Relaxed crystal structures

La2ZnSi3 (P6/mmm), relaxed in r2SCAN:
{"group": "P6/mmm", "cell": {"a": 8.208, "c": 4.503}, "sites": [["La", "1a", 0, 0, 0], ["La", "3f", 0.5, 0, 0], ["Zn", "2d", "1/3", "2/3", 0.5], ["Si", "6m", 0.1662, 0.3324, 0.5]]}

La2ZnGe3 (P6/mmm), relaxed in r2SCAN:
{"group": "P6/mmm", "cell": {"a": 8.502, "c": 4.447}, "sites": [["La", "1a", 0, 0, 0], ["La", "3f", 0.5, 0, 0], ["Zn", "2d", "1/3", "2/3", 0.5], ["Ge", "6m", 0.169, 0.338, 0.5]]}

Sc2Pt3Zn (P4/mmm), relaxed in r2SCAN:
{"group": "P4/mmm", "cell": {"a": 3.353, "c": 8.795}, "sites": [["Pt", "1a", 0, 0, 0], ["Pt", "2g", 0, 0, 0.3442], ["Zn", "1d", 0.5, 0.5, 0.5], ["Sc", "2h", 0.5, 0.5, 0.1784]]}

Sc2Pt3Zn (P-3m1), relaxed in r2SCAN:
{"group": "P-3m1", "cell": {"a": 4.553, "c": 5.524}, "sites": [["Zn", "1a", 0, 0, 0], ["Pt", "1b", 0, 0, 0.5], ["Pt", "2d", "1/3", "2/3", 0.1877], ["Sc", "2d", "1/3", "2/3", 0.6895]]}

Y2Pt3Zn (R-3m), relaxed in r2SCAN:
{"group": "R-3m", "cell": {"a": 5.541, "c": 12.452}, "sites": [["Zn", "3a", 0, 0, 0], ["Pt", "9d", 0.5, 0, 0.5], ["Y", "6c", 0, 0, 0.3734]]}

Y2Pt3Zn (P63/mmc), relaxed in r2SCAN:
{"group": "P6_3/mmc", "cell": {"a": 5.534, "c": 8.314}, "sites": [["Zn", "2a", 0, 0, 0], ["Pt", "6h", 0.8323, 0.6646, 0.25], ["Y", "4f", "1/3", "2/3", 0.0586]]}

La2Pt3Zn (P63/mmc), relaxed in r2SCAN:
{"group": "P6_3/mmc", "cell": {"a": 5.663, "c": 8.579}, "sites": [["Zn", "2a", 0, 0, 0], ["Pt", "6h", 0.8339, 0.6678, 0.25], ["La", "4f", "1/3", "2/3", 0.0613]]}

Zr2Pt3Zn (P4/mmm), relaxed in r2SCAN:
{"group": "P4/mmm", "cell": {"a": 3.286, "c": 9.596}, "sites": [["Pt", "1a", 0, 0, 0], ["Pt", "2g", 0, 0, 0.3506], ["Zn", "1d", 0.5, 0.5, 0.5], ["Zr", "2h", 0.5, 0.5, 0.184]]}

Sc2Pt3Zn (P4/nmm), relaxed in r2SCAN:
{"group": "P4/nmm", "origin": 2, "cell": {"a": 4.721, "c": 8.852}, "sites": [["Pt", "2a", 0.75, 0.25, 0], ["Pt", "4f", 0.75, 0.25, 0.33], ["Zn", "2c", 0.25, 0.25, 0.1665], ["Sc", "2c", 0.25, 0.25, 0.4906], ["Sc", "2c", 0.25, 0.25, 0.8441]]}

Y2Pt3Zn (P21/m), relaxed in r2SCAN:
{"group": "P2_1/m", "cell": {"a": 6.963, "b": 4.101, "c": 8.203, "beta": 90.74}, "sites": [["Y", "2e", 0.0429, 0.25, 0.6814], ["Y", "2e", 0.5314, 0.25, 0.7984], ["Zn", "2e", 0.1416, 0.25, 0.0695], ["Pt", "2e", 0.651, 0.25, 0.4202], ["Pt", "2e", 0.7625, 0.25, 0.0981], ["Pt", "2e", 0.2479, 0.25, 0.3678]]}

Y2Pt3Zn (Pmc21), relaxed in r2SCAN:
{"group": "Pmc2_1", "cell": {"a": 4.013, "b": 8.298, "c": 7.011}, "sites": [["Y", "2a", 0, 0.4376, 0.037], ["Zn", "2a", 0, 0.8126, 0.1075], ["Pt", "2a", 0, 0.8881, 0.73], ["Y", "2b", 0.5, 0.0632, 0.9409], ["Pt", "2b", 0.5, 0.6768, 0.8419], ["Pt", "2b", 0.5, 0.6448, 0.2361]]}

Sc2Pt3Zn (P21/m), relaxed in r2SCAN:
{"group": "P2_1/m", "cell": {"a": 6.757, "b": 3.695, "c": 8.371, "beta": 91.99}, "sites": [["Sc", "2e", 0.0742, 0.25, 0.6773], ["Sc", "2e", 0.5573, 0.25, 0.8011], ["Zn", "2e", 0.1213, 0.25, 0.0702], ["Pt", "2e", 0.6334, 0.25, 0.417], ["Pt", "2e", 0.7354, 0.25, 0.1042], ["Pt", "2e", 0.2238, 0.25, 0.3623]]}

Sc2Pt3Zn (Cmmm), relaxed in r2SCAN:
{"group": "Cmmm", "cell": {"a": 12.538, "b": 4.214, "c": 3.696}, "sites": [["Zn", "2a", 0, 0, 0], ["Sc", "4g", 0.3396, 0, 0], ["Pt", "2c", 0.5, 0, 0.5], ["Pt", "4h", 0.1655, 0, 0.5]]}
